Relaxed point defects in Ba2Cu3VS6 (C2/c)

Each is one defect in a periodic cell, named by the atoms that it adds and removes. Nearby atoms may have rearranged, and its site needn't be the most stable one. Unless it was free, the lattice is the bulk crystal's, which may come from another functional.

Ba in place of one Cu atom (Ba13Cu17S36V6, charge +1), loosely relaxed in r2SCAN:
72
Lattice="-7.3081 0 7.7283 7.8388 0 7.8175 -7.5734 13.4372 -0.0446" pbc="T T T"
S -7.674 11.838 1.697
V -1.8 2.875 1.896
S 0.16 1.999 2.027
S -3.707 7.722 2.353
S -1.854 4.498 3.36
Ba -6.091 9.427 3.423
Cu -3.685 5.924 3.697
S -5.517 4.483 3.919
Cu -3.415 2.965 3.973
Cu -3.612 12.035 3.952
S -5.6 13.428 3.978
Ba -8.943 13.178 4.252
Ba -1.32 8.612 4.388
S 3.518 2.748 5.615
Cu -5.429 2.909 5.613
S -11.57 11.706 5.644
S 0.075 2.363 5.748
S -3.595 10.641 5.684
V 1.94 1.298 5.773
V -5.346 5.653 5.77
Cu -5.433 12.036 5.832
S -3.398 1.833 5.874
S -3.474 6.7 5.858
S -7.402 10.785 5.887
S -6.958 7.082 6.034
S 0.356 6.055 6.079
Ba -9.871 9.449 7.11
Ba -2.065 13.125 7.326
Ba -2.048 4.224 7.405
S -5.369 4.298 7.513
S 2.153 0.116 7.623
Cu -7.291 2.811 7.635
S 5.687 3.429 7.662
S 2.062 9.105 7.697
Cu -7.383 12.075 7.728
Cu 0.269 1.46 7.816
Cu 0.137 7.432 7.821
Cu 0.154 10.378 7.809
S -1.635 0.006 7.916
S -1.685 8.796 7.983
Ba -4.971 0.31 8.114
Cu -6.173 6.242 8.073
Ba -5.019 9.333 8.081
Ba 2.346 4.666 8.18
Ba -9.137 6.218 8.449
S 0.334 2.762 9.631
S -11.087 11.17 9.59
Cu -1.593 1.473 9.724
S -3.471 2.789 9.746
Cu -1.667 10.411 9.685
S -7.503 10.882 9.658
S -3.634 11.606 9.65
V -9.211 12.219 9.674
S 0.36 6.613 9.921
S -6.73 7.216 9.89
V -1.523 7.678 9.865
S -3.162 6.294 9.996
S 4.489 1.451 10.124
Ba 1.751 0.077 11.131
Ba -5.753 4.581 11.266
S -1.561 0.024 11.52
Cu -3.621 1.46 11.507
S -1.556 9.056 11.571
Cu -3.614 10.477 11.562
Cu -3.227 7.498 11.898
S -5.231 8.909 11.889
Ba -1.06 4.164 12.032
S -7.272 11.258 13.444
V -5.377 10.257 13.572
S 0.641 1.474 13.65
Cu -5.143 7.519 13.746
S -3.094 6.42 13.853

Cu in place of one S atom (Ba12Cu19S35V6, charge +1), loosely relaxed in r2SCAN:
72
Lattice="-7.3081 0 7.7283 7.8388 0 7.8175 -7.5734 13.4372 -0.0446" pbc="T T T"
S -7.602 11.775 1.754
S -0.008 2.078 1.855
V -1.804 3.242 1.893
Cu -1.756 5.987 1.981
S -3.607 7.359 2.205
Ba -5.969 9.328 3.41
S -1.773 4.439 3.734
Cu -3.565 3.016 3.859
Cu -3.732 5.96 3.946
Cu -3.556 11.977 3.885
S -5.545 13.41 3.897
S -5.5 4.496 4.07
Ba -8.928 13.1 4.235
Ba -1.29 8.607 4.402
S -3.712 1.569 5.556
S 0.166 2.311 5.639
S 3.692 2.677 5.573
V 2.053 1.269 5.691
S -3.553 10.621 5.662
Cu -5.547 2.898 5.767
S -11.247 11.372 5.798
Cu -5.437 11.986 5.775
V -5.456 5.601 5.942
S -7.339 10.632 5.918
S -7.189 6.837 5.982
S 0.281 6.155 6.059
S -3.638 6.734 6.092
Ba -1.886 4.177 7.211
Ba -9.596 8.707 7.348
Ba -2.086 13.109 7.316
S 2.188 0.101 7.542
Cu -7.399 3.146 7.536
S 2.151 8.996 7.695
Cu -7.37 12.042 7.667
S -1.611 0.025 7.8
Cu 0.383 1.498 7.761
Cu 0.248 7.518 7.839
Cu 0.313 10.371 7.826
Cu -5.118 4.008 7.937
S -9.173 4.544 7.876
Ba -5.117 0.157 8.003
Cu -7.049 5.685 8.001
S -1.629 8.864 7.967
Ba -5.015 9.214 8.152
Ba 2.654 4.848 8.349
S -3.797 2.805 9.352
Cu -1.72 1.58 9.528
S 0.187 2.91 9.501
S -10.959 11.061 9.534
S 4.222 2.055 9.622
V -9.186 12.279 9.59
S -7.049 7.129 9.691
Cu -1.65 10.416 9.689
S -7.398 11.057 9.711
S -3.571 11.72 9.731
V -1.496 7.69 9.816
S -3.166 6.333 9.859
S 0.396 6.639 9.922
Ba 1.797 0.309 11.125
Cu -3.674 1.605 11.295
S -1.661 0.172 11.378
Ba -5.698 4.756 11.389
S -1.515 9.014 11.556
Cu -3.517 10.438 11.558
Cu -3.234 7.511 11.795
S -5.246 8.935 11.808
Ba -0.984 4.335 12.129
S -7.008 11.405 13.526
Cu -5.144 7.503 13.639
V -5.212 10.196 13.587
S 0.362 1.7 13.654
S -3.203 6.263 13.655

Cu in place of one S atom (Ba12Cu19S35V6, charge +3), loosely relaxed in r2SCAN:
72
Lattice="-7.3081 0 7.7283 7.8388 0 7.8175 -7.5734 13.4372 -0.0446" pbc="T T T"
S -7.423 11.757 1.776
Cu -1.784 5.903 1.87
V -1.703 3.169 2.02
S -3.703 7.218 1.955
S 0.101 2.022 2.186
Ba -5.948 9.243 3.401
Cu -3.741 3.45 3.578
S -1.778 4.528 3.743
Cu -3.809 6.033 3.802
Cu -3.43 11.945 3.934
S -5.615 4.447 4.029
S 2.167 0.031 4.073
Ba -1.332 8.578 4.236
Ba -8.74 13.013 4.183
S 0.28 2.482 5.714
S -3.571 10.62 5.699
S -11.621 11.844 5.672
V 2.111 1.319 5.825
Cu -5.739 3.132 5.8
S -7.189 6.913 5.8
S -7.368 10.664 5.84
Cu -5.441 11.971 5.788
S 3.927 2.505 5.93
V -5.415 5.711 5.86
S 0.303 6.245 5.941
S -3.622 6.895 5.863
Ba -9.54 8.677 7.303
Ba -2.099 13.098 7.263
Ba -1.804 4.536 7.52
S 2.096 0.059 7.593
S -5.368 4.419 7.628
S 2.236 9.038 7.606
Cu -7.439 12.026 7.592
Cu 0.232 7.591 7.742
S -1.643 0.067 7.835
Cu 0.295 1.55 7.755
Cu -7.272 2.766 7.807
Cu -7.201 5.859 7.801
S -9.03 4.278 7.859
S -1.599 8.956 7.919
Cu 0.328 10.362 7.854
Ba 2.658 4.823 8.154
Ba -4.955 9.226 8.16
Ba -4.841 0.297 8.655
S 0.347 2.906 9.547
S -7.195 7.247 9.546
S -10.852 10.981 9.626
S -7.329 11.029 9.618
S -3.462 11.771 9.649
V -9.11 12.235 9.611
Cu -1.531 1.53 9.674
S -3.287 6.549 9.738
Cu -1.563 10.489 9.684
S -3.38 2.909 9.834
S 0.293 6.577 9.771
V -1.513 7.782 9.754
S 4.368 1.906 9.86
Ba 1.782 0.324 10.746
Ba -5.679 4.85 11.213
S -1.456 0.036 11.474
S -1.511 9.081 11.513
Cu -3.702 10.688 11.527
Cu -3.376 1.549 11.62
S -5.187 8.989 11.737
Cu -3.244 7.584 11.757
Ba -1.179 4.413 11.961
V -5.304 10.22 13.524
S -7.291 11.136 13.462
S -3.165 6.244 13.55
Cu -5.072 7.525 13.59
Cu -5.805 12.756 13.689
S 0.924 1.319 13.863

Cu in place of one S atom (Ba12Cu19S35V6, charge -1), loosely relaxed in r2SCAN:
72
Lattice="-7.3081 0 7.7283 7.8388 0 7.8175 -7.5734 13.4372 -0.0446" pbc="T T T"
S -7.613 11.869 1.75
Cu -1.844 5.885 1.911
V -1.615 3.12 1.973
S -3.731 7.263 2.065
Cu 0.383 1.753 2.509
Ba -6.015 9.286 3.372
S -1.687 4.423 3.73
Cu -3.678 5.855 3.825
S 1.819 0.263 3.867
Cu -3.47 2.97 3.925
Cu -3.706 12.134 3.856
S -5.479 4.417 4.023
Ba -1.362 8.652 4.292
Ba -9.039 13.116 4.333
S -3.705 10.678 5.573
S 0.231 2.472 5.731
S -7.218 6.957 5.716
Cu -5.598 12.045 5.681
V 2.058 1.329 5.82
S -3.572 1.69 5.753
Cu -5.499 2.979 5.848
V -5.45 5.7 5.813
S -11.282 11.363 5.786
S 3.861 2.534 5.853
S 0.197 6.162 5.9
S -3.617 6.858 5.868
S -7.443 10.655 5.871
Ba -2.053 4.209 7.313
Ba -9.632 8.657 7.31
Ba -2.135 13.133 7.274
S 2.085 0.027 7.578
S -5.471 4.487 7.632
Cu 0.178 7.487 7.694
S 2.098 8.985 7.658
Cu -7.416 11.985 7.683
Cu 0.347 1.554 7.819
Cu -7.244 5.952 7.754
Cu 0.337 10.481 7.816
S -1.589 0.037 7.914
S -9.083 4.39 7.867
S -1.615 8.973 7.855
Cu -7.143 2.761 7.979
Ba -4.939 0.195 8.079
Ba -5.03 9.244 8.097
Ba 2.712 4.775 8.274
S -7.276 7.326 9.528
S -3.365 6.558 9.638
S -10.977 11.043 9.58
Cu -1.571 1.549 9.702
S -3.522 2.805 9.698
S 0.363 2.831 9.654
S 0.233 6.535 9.747
V -1.562 7.739 9.667
Cu -1.621 10.459 9.66
S -7.383 11.03 9.741
S -3.614 11.665 9.719
V -9.172 12.241 9.667
S 4.478 1.818 9.779
Ba -5.674 4.868 11.147
Ba 1.83 0.327 11.212
S -1.596 0.067 11.503
Cu -3.545 1.548 11.536
S -1.514 8.989 11.463
Cu -3.509 10.378 11.551
Cu -3.267 7.513 11.705
S -5.281 8.908 11.772
Ba -0.973 4.186 12.25
S -3.242 6.221 13.534
V -5.256 10.179 13.548
S -7.046 11.388 13.466
Cu -5.206 7.463 13.591
S 0.5 1.602 13.862

Cu in place of one S atom (Ba12Cu19S35V6, charge +2, atomic moments summing to 0.9 μB), loosely relaxed in r2SCAN:
72
Lattice="-7.3081 0 7.7283 7.8388 0 7.8175 -7.5734 13.4372 -0.0446" pbc="T T T"
S -7.416 11.752 1.778
Cu -1.778 5.898 1.884
V -1.696 3.159 2.011
S -3.692 7.226 1.954
S 0.114 2.023 2.176
Ba -5.938 9.192 3.462
Cu -3.743 3.403 3.554
S -1.786 4.503 3.746
Cu -3.784 6.013 3.796
Cu -3.433 11.942 3.935
S -5.576 4.437 4.039
S 2.174 0.04 4.072
Ba -8.742 13.031 4.169
Ba -1.344 8.571 4.251
S 0.271 2.479 5.705
S -3.57 10.643 5.717
S -11.64 11.862 5.659
V 2.109 1.328 5.823
Cu -5.751 3.116 5.798
S -7.241 6.924 5.784
S -7.388 10.702 5.817
Cu -5.446 11.981 5.786
S 3.925 2.513 5.935
V -5.391 5.723 5.89
S 0.311 6.229 5.944
S -3.572 6.932 5.851
Ba -9.5 8.647 7.294
Ba -2.098 13.109 7.262
Ba -1.851 4.548 7.5
S 2.091 0.068 7.592
S 2.242 9.04 7.605
Cu -7.441 12.039 7.59
Cu 0.28 1.551 7.748
S -5.374 4.391 7.665
Cu 0.229 7.587 7.737
S -1.653 0.07 7.836
Cu -7.253 2.804 7.802
Cu -7.214 5.866 7.808
S -9.034 4.287 7.864
S -1.601 8.955 7.92
Cu 0.328 10.355 7.855
Ba -4.971 9.179 8.116
Ba 2.662 4.827 8.184
Ba -4.829 0.324 8.649
S 0.34 2.914 9.535
S -7.189 7.246 9.57
S -10.857 10.981 9.629
S -7.327 11.033 9.608
S -3.479 11.752 9.626
V -9.113 12.232 9.609
Cu -1.532 1.535 9.676
S -3.282 6.553 9.747
Cu -1.566 10.492 9.682
S 4.39 1.869 9.841
S -3.37 2.916 9.845
S 0.296 6.584 9.768
V -1.51 7.787 9.755
Ba 1.762 0.353 10.746
Ba -5.678 4.84 11.186
S -1.457 0.032 11.472
S -1.508 9.085 11.51
Cu -3.711 10.696 11.521
Cu -3.365 1.557 11.627
S -5.181 8.988 11.737
Cu -3.237 7.585 11.767
Ba -1.115 4.448 11.999
V -5.308 10.219 13.522
S -7.303 11.117 13.461
S -3.182 6.229 13.552
Cu -5.073 7.524 13.593
Cu -5.833 12.747 13.69
S 0.894 1.305 13.865

Cu in place of one Ba atom (Ba11Cu19S36V6, charge -1), loosely relaxed in r2SCAN:
72
Lattice="-7.3081 0 7.7283 7.8388 0 7.8175 -7.5734 13.4372 -0.0446" pbc="T T T"
S -0.095 1.923 1.935
S -7.573 11.662 1.89
V -1.846 3.176 1.959
Cu -1.839 5.912 1.974
S -3.772 7.206 2.019
Ba -6.026 9.258 3.384
S -1.79 4.413 3.773
Cu -3.723 5.916 3.847
Cu -3.571 2.968 4.012
S -5.519 4.473 4.01
Cu -3.478 11.906 3.962
S -5.527 13.35 3.96
Ba -1.358 8.739 4.266
Ba -8.895 13.031 4.327
V 2.033 1.233 5.748
S -3.754 1.53 5.727
S 0.148 2.315 5.699
S 3.724 2.561 5.701
Cu -5.651 2.953 5.746
S -7.301 6.886 5.735
V -5.496 5.704 5.817
S -3.486 10.7 5.838
S -11.258 11.335 5.785
Cu -5.418 11.963 5.81
S 0.212 6.198 5.875
S -3.702 6.919 5.878
S -7.306 10.574 5.956
Ba -9.65 8.646 7.279
Ba -1.845 4.351 7.394
Ba -1.908 13.147 7.452
S 2.186 0.072 7.598
S -5.478 4.441 7.603
Cu -4.235 2.234 7.744
Cu -7.468 2.899 7.652
Cu 0.208 7.516 7.707
S 2.148 8.958 7.675
Cu -7.306 12.022 7.697
Cu 0.306 1.394 7.772
Cu -7.273 5.923 7.786
S -9.2 13.323 7.832
S -9.197 4.44 7.901
S -1.61 8.917 7.936
Cu 0.426 10.466 7.859
Ba -4.988 9.24 8.197
Ba 2.658 4.734 8.274
S 0.308 2.813 9.526
Cu -1.589 1.432 9.615
S -7.26 7.268 9.576
S -3.478 2.812 9.719
S -3.372 6.446 9.683
S 0.23 6.473 9.721
V -1.582 7.659 9.709
Cu -1.629 10.372 9.746
V -9.076 12.148 9.663
S 4.17 2.011 9.764
S -10.692 10.729 9.766
S -7.184 11.095 9.772
S -3.524 11.726 9.783
Ba -5.775 4.707 11.191
Ba 1.81 0.259 11.322
S -1.546 0.018 11.459
Cu -3.548 1.385 11.469
S -1.535 8.882 11.519
Cu -3.504 10.376 11.565
Cu -3.296 7.427 11.722
S -5.269 8.911 11.782
Ba -1.104 4.249 12.017
S 0.187 1.84 13.518
S -7.024 11.358 13.522
S -3.272 6.162 13.564
Cu -5.165 7.464 13.6
V -5.213 10.172 13.574

Cu in place of one V atom (Ba12Cu19S36V5, charge -4), loosely relaxed in r2SCAN:
72
Lattice="-7.3081 0 7.7283 7.8388 0 7.8175 -7.5734 13.4372 -0.0446" pbc="T T T"
Cu -1.796 3.191 1.938
Cu -1.839 5.919 1.939
S -7.467 11.673 1.875
S 0.198 2.013 2.025
S -3.731 7.313 2.116
Ba -5.989 9.199 3.441
Cu -3.573 3.043 3.848
Ba -1.496 0.18 3.875
S -1.757 4.52 3.882
Cu -3.623 5.854 3.887
Cu -3.557 11.972 3.94
S -5.485 4.471 4.008
S -5.565 13.372 3.999
Ba -1.337 8.586 4.276
S -7.348 6.882 5.644
S -3.604 1.698 5.731
V 2.032 1.194 5.828
S 0.243 2.404 5.787
S 3.806 2.439 5.846
Cu -5.501 3.016 5.81
V -5.515 5.756 5.773
S -3.449 10.714 5.785
S -11.245 11.462 5.766
Cu -5.464 11.915 5.823
S 0.187 6.226 5.883
S -3.744 7.01 5.871
S -7.22 10.395 6.055
Ba -2.113 4.228 7.121
Ba -9.623 8.541 7.323
Ba -2.112 13.368 7.391
S -5.494 4.515 7.566
S 2.158 9 7.638
S -5.468 13.432 7.606
Cu -7.411 2.99 7.726
S -9.209 4.497 7.726
Cu -7.367 5.87 7.7
Cu 0.203 7.443 7.737
Cu -7.387 11.895 7.697
Cu 0.365 10.453 7.827
S -9.128 13.393 7.85
Cu 0.387 1.544 7.871
S -1.574 8.917 7.923
Ba -5.058 0.391 8.214
Ba -4.958 9.21 8.187
Ba 2.89 4.595 8.428
S -7.256 7.331 9.468
S -10.898 10.964 9.632
Cu -1.541 1.483 9.675
S 4.154 1.857 9.699
S -3.422 2.82 9.731
S 0.342 2.843 9.67
S -3.33 6.471 9.668
V -1.533 7.677 9.726
Cu -1.56 10.41 9.707
S -3.488 11.674 9.71
V -9.117 12.198 9.678
S 0.279 6.496 9.775
S -7.302 11.028 9.806
Ba -5.968 4.665 11.019
Ba 1.906 0.398 11.185
S -1.544 0.039 11.491
Cu -3.599 1.493 11.511
S -1.528 8.939 11.519
Cu -3.481 10.455 11.572
Cu -3.288 7.443 11.699
S -5.253 8.988 11.771
Ba -1.068 4.167 12.266
S -3.333 6.189 13.532
S -7.012 11.432 13.531
Cu -5.205 7.511 13.572
V -5.2 10.247 13.566
S 0.447 1.66 13.695

Cu in place of one V atom (Ba12Cu19S36V5, charge -3, atomic moments summing to 0.8 μB), loosely relaxed in r2SCAN:
72
Lattice="-7.3081 0 7.7283 7.8388 0 7.8175 -7.5734 13.4372 -0.0446" pbc="T T T"
Cu -1.792 3.235 1.94
Cu -1.822 5.848 1.936
S -7.469 11.698 1.856
S 0.205 2.09 2.051
S -3.714 7.271 2.088
Ba -5.986 9.195 3.435
Ba -1.493 0.168 3.876
Cu -3.583 2.995 3.875
S -1.767 4.488 3.881
Cu -3.634 5.843 3.873
Cu -3.56 11.969 3.947
S -5.49 4.465 4.002
S -5.57 13.368 4.005
Ba -1.34 8.616 4.261
S -7.356 6.862 5.649
V 2.026 1.196 5.83
S -3.586 1.714 5.764
S 0.239 2.403 5.793
S 3.796 2.437 5.844
Cu -5.496 3.012 5.811
V -5.514 5.753 5.764
S -3.751 7.015 5.844
S -3.452 10.716 5.793
S -11.234 11.449 5.779
Cu -5.471 11.909 5.826
S 0.167 6.237 5.87
S -7.219 10.389 6.052
Ba -2.099 4.241 7.177
Ba -9.624 8.557 7.316
Ba -2.119 13.336 7.368
S -5.468 4.521 7.56
S 2.152 8.994 7.638
S -5.481 13.43 7.604
Cu -7.401 2.964 7.728
S -9.194 4.465 7.719
Cu -7.346 5.845 7.702
Cu 0.204 7.46 7.726
Cu -7.406 11.89 7.69
Cu 0.365 10.454 7.822
Cu 0.358 1.519 7.867
S -1.578 8.933 7.922
S -9.15 13.385 7.856
Ba -5.051 0.393 8.232
Ba -4.962 9.217 8.196
Ba 2.842 4.606 8.399
S -7.259 7.301 9.472
S 0.327 2.852 9.644
S -10.893 10.951 9.647
Cu -1.548 1.475 9.679
S 4.164 1.907 9.689
S -3.319 6.477 9.673
V -1.528 7.692 9.721
Cu -1.561 10.426 9.706
S -3.485 11.706 9.736
V -9.12 12.192 9.686
S -3.42 2.828 9.752
S 0.282 6.509 9.764
S -7.301 11.034 9.803
Ba -5.91 4.7 11.061
Ba 1.885 0.406 11.173
S -1.547 0.037 11.497
Cu -3.601 1.479 11.514
S -1.514 8.946 11.518
Cu -3.462 10.452 11.579
Cu -3.263 7.441 11.71
S -5.236 8.985 11.772
Ba -1.086 4.174 12.208
S -3.344 6.175 13.535
S -7 11.435 13.525
Cu -5.208 7.51 13.571
V -5.194 10.246 13.566
S 0.434 1.689 13.685

V in place of one S atom (Ba12Cu18S35V7, charge +1, atomic moments summing to 1.6 μB), loosely relaxed in r2SCAN:
72
Lattice="-7.3081 0 7.7283 7.8388 0 7.8175 -7.5734 13.4372 -0.0446" pbc="T T T"
S -7.659 11.783 1.728
S 0.255 2.392 1.781
V -1.696 3.266 1.867
Cu -2.1 5.86 1.989
S -3.397 7.567 2.482
Ba -6.01 9.364 3.403
S -1.764 4.446 3.729
Cu -3.517 2.974 3.805
Cu -3.573 11.974 3.866
S -5.52 13.399 3.851
S -5.442 4.478 3.971
Cu -3.75 6.027 4.135
Ba -8.975 13.111 4.189
Ba -1.293 8.611 4.601
S -3.66 1.543 5.535
S 0.223 2.234 5.626
S 3.767 2.57 5.618
S -3.571 10.597 5.629
V 2.104 1.191 5.687
Cu -5.474 2.888 5.665
S -11.306 11.372 5.737
Cu -5.464 11.955 5.737
S -7.427 6.935 5.786
V -5.738 5.569 5.897
S -7.402 10.676 5.866
S 0.199 6.134 6.109
S -3.784 6.495 6.463
Ba -1.856 3.969 7.052
Ba -9.734 8.771 7.256
Ba -2.071 13.119 7.288
S 2.207 0.015 7.535
Cu -6.992 3.524 7.464
Cu -7.401 12.048 7.64
S 2.125 9.015 7.684
S -1.629 0.045 7.789
Cu 0.419 1.412 7.75
Cu -7.509 5.931 7.84
Cu 0.306 10.394 7.815
S -9.288 4.575 7.87
Cu 0.273 7.526 7.857
Ba -5.169 0.255 7.97
S -1.662 8.815 7.985
Ba -5.029 9.291 8.092
V -4.877 5.154 8.293
Ba 2.567 4.732 8.414
S -3.773 2.88 9.333
Cu -1.755 1.611 9.533
S 0.226 2.825 9.48
S -6.302 6.654 9.493
S -11.031 11.127 9.487
S 4.446 1.907 9.63
S -7.468 10.98 9.648
V -9.216 12.274 9.558
Cu -1.699 10.372 9.684
S -3.596 11.702 9.722
V -1.487 7.626 9.813
S -3.025 6.088 9.903
S 0.462 6.686 9.938
Ba 1.783 0.318 11.171
Cu -3.647 1.642 11.262
S -1.645 0.153 11.364
S -1.608 8.945 11.549
Cu -3.574 10.378 11.513
Ba -5.616 4.599 11.727
Cu -3.226 7.349 11.78
S -5.312 8.885 11.794
Ba -0.949 4.262 12.088
S -7.047 11.414 13.508
Cu -5.222 7.503 13.645
V -5.262 10.187 13.552
S -3.342 6.184 13.67
S 0.387 1.768 13.773

V in place of one S atom (Ba12Cu18S35V7, charge +3, atomic moments summing to 1.7 μB), loosely relaxed in r2SCAN:
72
Lattice="-7.3081 0 7.7283 7.8388 0 7.8175 -7.5734 13.4372 -0.0446" pbc="T T T"
S -7.659 11.787 1.727
S 0.208 2.359 1.752
V -1.713 3.277 1.858
Cu -2.138 5.853 2.02
S -3.372 7.585 2.555
Ba -6.01 9.4 3.385
S -1.778 4.427 3.749
Cu -3.457 2.895 3.806
S -5.5 13.405 3.827
Cu -3.576 11.974 3.874
S -5.437 4.502 3.972
Cu -3.756 6.024 4.15
Ba -8.957 13.069 4.194
Ba -1.268 8.732 4.615
S -3.705 1.494 5.505
Cu -5.498 2.834 5.516
S 0.223 2.205 5.603
S 3.773 2.571 5.601
S -3.571 10.614 5.647
V 2.117 1.185 5.665
S -11.277 11.348 5.743
Cu -5.475 11.954 5.732
S -7.407 6.853 5.821
V -5.769 5.486 5.887
S -7.386 10.644 5.891
S 0.144 6.172 6.105
S -3.868 6.384 6.568
Ba -1.796 3.917 7.057
Ba -9.761 8.801 7.269
Ba -2.071 13.109 7.31
Cu -6.951 3.497 7.439
S 2.207 0.018 7.521
Cu -7.414 12.055 7.634
Cu 0.448 1.43 7.738
S 2.12 9.018 7.671
S -1.642 0.058 7.78
Cu 0.356 10.447 7.798
S -9.329 4.617 7.88
Cu -7.498 5.873 7.9
Cu 0.274 7.544 7.862
Ba -5.179 0.2 7.974
S -1.661 8.82 7.997
Ba -5.013 9.382 8.127
Ba 2.535 4.737 8.36
V -4.779 5.16 8.438
S -3.87 2.992 9.305
S 0.179 2.864 9.448
Cu -1.694 1.555 9.544
S -6.198 6.565 9.49
S -11.045 11.13 9.493
S 4.431 1.928 9.597
S -7.501 10.981 9.642
V -9.24 12.28 9.552
Cu -1.686 10.376 9.684
S -3.577 11.715 9.736
V -1.468 7.645 9.826
S -2.997 6.092 9.935
S 0.477 6.7 9.943
Ba 1.778 0.231 11.107
Cu -3.62 1.69 11.212
S -1.66 0.168 11.366
Cu -3.557 10.373 11.513
S -1.589 8.96 11.557
Ba -5.631 4.571 11.814
Cu -3.268 7.422 11.773
S -5.315 8.894 11.772
Ba -1.029 4.274 12.044
V -5.245 10.193 13.539
S -6.997 11.469 13.507
S -3.352 6.21 13.649
Cu -5.251 7.501 13.632
S 0.395 1.82 13.76

V in place of one S atom (Ba12Cu18S35V7, charge +5, atomic moments summing to 1.8 μB), loosely relaxed in r2SCAN:
72
Lattice="-7.3081 0 7.7283 7.8388 0 7.8175 -7.5734 13.4372 -0.0446" pbc="T T T"
S -2.132 4.23 0.321
S -7.644 11.745 1.737
S 0.412 2.185 1.858
Cu -2.182 5.677 2.019
S -3.326 7.504 2.115
V -1.583 3.155 2.215
S -3.178 1.765 2.585
Ba -6.015 9.365 3.432
S -1.568 4.596 3.851
Cu -4.003 6.325 3.86
Cu -3.609 12.056 3.884
S 2.016 0.037 3.997
S -5.488 4.661 4.092
Cu -3.426 3.278 4.281
Ba -8.819 13.028 4.261
Ba -1.402 8.813 4.461
S -11.435 11.57 5.502
Cu -5.757 3.013 5.579
S 0.167 2.445 5.703
S -3.563 10.758 5.692
V 2.016 1.326 5.77
S 3.772 2.598 5.755
S -7.478 6.949 5.835
Cu -5.479 12.052 5.793
S -3.916 7.232 5.886
S -7.334 10.667 5.892
V -5.585 5.891 5.956
S 0.282 6.327 5.985
S -3.766 2.34 6.415
Ba -9.759 8.981 7.11
Ba -2.183 13.154 7.269
Ba -1.709 4.594 7.488
Cu -7.727 5.511 7.514
S 2.086 0.13 7.604
Cu -7.685 2.845 7.577
S 2.168 9.129 7.568
Cu -7.41 12.058 7.646
S -1.673 0.013 7.827
Cu 0.286 1.554 7.759
Cu 0.271 7.663 7.791
Cu 0.25 10.379 7.761
S -1.658 8.91 7.915
Ba -12.736 13.122 7.929
S -5.588 5.18 8.113
Ba -4.979 9.424 8.072
V -4.985 2.987 8.264
Ba 2.503 4.88 8.274
Cu -1.53 1.468 9.624
S 0.283 2.887 9.559
Cu -1.719 10.454 9.63
S -7.487 10.909 9.601
S -11.019 11.012 9.603
S -3.606 11.752 9.615
V -9.228 12.194 9.574
S -3.397 2.87 9.819
S 0.41 6.711 9.841
V -1.483 7.768 9.782
S -3.118 6.377 9.886
Ba 1.735 0.167 10.973
S -1.536 0.026 11.419
Cu -3.666 10.421 11.39
S -1.557 9.095 11.513
Cu -3.448 1.378 11.564
Ba -5.459 4.73 11.65
S -5.343 8.905 11.674
Cu -3.144 7.51 11.822
Ba -1.035 4.347 12.007
V -5.323 10.25 13.419
S -7.119 11.431 13.466
S 0.337 1.713 13.554
S -3.235 6.252 13.648
Cu -5.089 7.591 13.573

V in place of one S atom (Ba12Cu18S35V7, charge +7), relaxed in r2SCAN:
72
Lattice="-7.3081 0 7.7283 7.8388 0 7.8175 -7.5734 13.4372 -0.0446" pbc="T T T"
S -2.135 4.155 0.292
S -7.678 11.769 1.657
S 0.464 2.139 1.802
Cu -2.177 5.669 1.949
S -3.382 7.455 2.136
V -1.517 3.167 2.191
S -3.135 1.824 2.628
Ba -6.01 9.409 3.371
S -1.439 4.67 3.772
Cu -3.615 12.014 3.837
Cu -4.041 6.274 3.868
S 1.985 0.022 3.96
S -5.501 4.57 3.98
Cu -3.427 3.557 4.071
Ba -8.84 12.974 4.21
Ba -1.376 8.764 4.437
S -11.468 11.609 5.481
Cu -5.976 2.894 5.649
S -3.629 10.665 5.601
V 1.983 1.328 5.735
S 0.153 2.467 5.7
S 3.753 2.585 5.709
Cu -5.494 12.039 5.76
S -7.337 10.658 5.877
V -5.315 5.507 6.044
S 0.326 6.374 6.038
S -3.738 6.943 5.953
S -7.186 6.658 6.061
S -4.01 3.133 6.471
Ba -9.709 8.958 7.135
Ba -2.23 13.042 7.215
Cu -7.74 2.596 7.55
S 2.068 0.129 7.563
Ba -1.551 4.669 7.612
S 2.176 9.17 7.573
Cu -7.478 12.114 7.577
S -1.745 0.077 7.747
Cu -7.502 5.174 7.716
Cu 0.228 10.382 7.707
Cu 0.3 1.57 7.759
Cu 0.318 7.705 7.849
S -1.667 8.854 7.948
Ba -12.761 13.193 7.915
Ba -5.008 9.356 8.028
Ba 2.542 4.896 8.317
V -5.168 3.359 8.366
S -5.464 5.493 8.54
S -7.541 10.948 9.523
S -11.047 11.026 9.528
V -9.283 12.227 9.486
Cu -1.615 1.521 9.579
S 0.214 2.863 9.585
Cu -1.731 10.443 9.606
S -3.623 11.721 9.588
S -3.594 2.758 9.701
V -1.434 7.766 9.845
S 0.473 6.735 9.888
S -2.973 6.281 10.048
Ba 1.709 0.09 10.91
S -1.606 0.036 11.35
Cu -3.656 10.421 11.383
Cu -3.49 1.373 11.521
S -1.533 9.136 11.537
S -5.306 8.882 11.678
Ba -5.396 4.763 11.799
Cu -3.144 7.58 11.872
Ba -1.021 4.46 12.079
S 0.115 1.694 13.401
V -5.326 10.259 13.403
S -7.144 11.409 13.412
Cu -5.042 7.605 13.627
S -3.183 6.291 13.709
